Relaxed structures: Ge0.875Sn0.125/Si0.875Ge0.03125Sn0.09375 on Ge0.9Sn0.1(001)

Each layer is strained to the substrate's lattice, and an alloy is one quasirandom cell.

Bulk Si0.875Ge0.03125Sn0.09375, strained in its (001) plane (1 Ge, 28 Si and 3 Sn atoms), relaxed in r2SCAN+rVV10:
32
Lattice="8.1162 0 0 0 8.1162 0 0 0 10.7632" pbc="T T T"
Si 0.038 0.01 0.733
Ge 4.015 0.008 0.726
Si 0.021 4.041 0.704
Si 4.035 4.039 0.694
Si 2.009 4.037 2.016
Si 6.107 4.059 1.989
Si 6.11 8.112 2.042
Si 2.002 0.016 2.066
Si 2.012 2.031 3.312
Si 6.107 2.054 3.335
Si 2.011 6.084 3.316
Si 6.105 6.061 3.342
Si 4.021 2.128 4.56
Si 4.037 5.993 4.589
Si 0.045 2.029 4.659
Si 0.022 6.099 4.686
Si 0.131 4.047 5.934
Si 3.916 4.044 5.926
Si 0.03 0.028 6.034
Sn 4.044 0.021 6.035
Sn 6.084 3.949 7.29
Si 6.217 0.127 7.404
Si 2.015 4.053 7.387
Si 1.916 0.001 7.498
Si 2.005 2.042 8.768
Si 2 6.069 8.774
Si 6.115 1.947 8.865
Sn 6.108 6.173 8.857
Si 4.04 2.028 10.099
Si 0.022 2.029 10.151
Si 0.132 6.079 10.239
Si 3.922 6.072 10.183

A superlattice of the two layers (45 Ge, 43 Si and 8 Sn atoms), relaxed in r2SCAN:
96
Lattice="8.1162 0 0 0 8.1162 0 0 0 33.5059" pbc="T T T"
Ge 4.085 4.057 0.681
Ge 8.091 4.082 0.66
Ge 4.074 8.104 0.696
Ge 8.105 8.078 0.659
Ge 2.017 4.078 2.038
Ge 6.103 4.071 2.126
Ge 2.015 8.083 2.081
Ge 6.108 8.09 2.12
Ge 1.947 2.047 3.401
Ge 6.179 2.021 3.502
Ge 2.04 6.053 3.52
Ge 6.083 6.081 3.579
Ge 0.055 2.043 4.942
Ge 0.028 6.065 4.948
Sn 4.015 2.039 4.954
Ge 4.036 6.058 5.004
Ge 0.108 8.105 6.321
Ge 0.029 4.064 6.406
Ge 3.938 8.036 6.44
Ge 4.044 4.115 6.524
Sn 6.116 0.051 7.832
Ge 6.129 4.025 7.847
Ge 2 4.088 7.925
Ge 1.986 8.079 7.914
Ge 1.947 2.026 9.292
Ge 6.183 2.125 9.367
Ge 2.008 6.084 9.413
Sn 6.09 6.012 9.501
Ge 0.029 2.051 10.841
Sn 4.043 2.05 10.851
Ge 0.108 6.078 10.942
Ge 3.939 6.071 10.964
Ge 0.024 0.007 12.295
Ge 0.05 4.061 12.319
Ge 4.007 4.12 12.439
Ge 4.033 8.057 12.396
Ge 6.126 4.09 13.732
Ge 6.116 8.087 13.737
Ge 1.985 4.064 13.836
Ge 1.996 8.114 13.791
Ge 6.176 2.033 15.1
Ge 1.936 2.02 15.189
Ge 1.999 6.099 15.246
Ge 6.114 6.085 15.203
Ge 8.088 2.023 16.648
Sn 4.081 2.059 16.641
Ge 4.072 6.066 16.629
Ge 8.097 6.102 16.669
Si 8.09 0 18.044
Si 8.102 4.067 18.001
Si 4.068 4.163 18.115
Ge 4.08 8.026 18.108
Si 1.985 4.092 19.339
Si 6.129 4.087 19.379
Si 1.988 8.098 19.355
Si 6.124 8.101 19.445
Si 2.007 2.033 20.604
Si 6.107 2.063 20.707
Si 1.98 6.099 20.686
Si 6.13 6.067 20.752
Si 4.003 2.13 21.906
Si 0.057 2.029 22.012
Si 4.027 5.997 21.954
Si 0.027 6.107 22.095
Si 0.139 4.041 23.315
Si 3.906 4.042 23.291
Si 0.036 0.04 23.424
Sn 4.037 0.028 23.41
Sn 6.081 3.945 24.668
Si 6.216 0.132 24.794
Si 2.017 4.049 24.773
Si 1.915 0.005 24.893
Si 2.006 2.046 26.163
Si 1.997 6.064 26.169
Si 6.117 1.95 26.264
Sn 6.113 6.17 26.257
Si 4.035 2.027 27.492
Si 0.03 2.034 27.561
Si 3.916 6.07 27.584
Si 0.142 6.069 27.657
Si 0.054 0.012 28.907
Ge 4.001 0.014 28.893
Si 0.029 4.032 28.916
Si 4.031 4.029 28.855
Si 2.043 4.02 30.231
Si 6.076 4.049 30.17
Si 6.108 8.113 30.175
Si 2.006 0.024 30.283
Si 6.088 2.021 31.5
Si 2.038 6.072 31.523
Si 6.081 6.083 31.478
Si 2.032 2.031 31.585
Si 4.08 2.02 32.845
Si 8.098 2.029 32.846
Si 4.075 6.084 32.823
Si 8.102 6.074 32.783
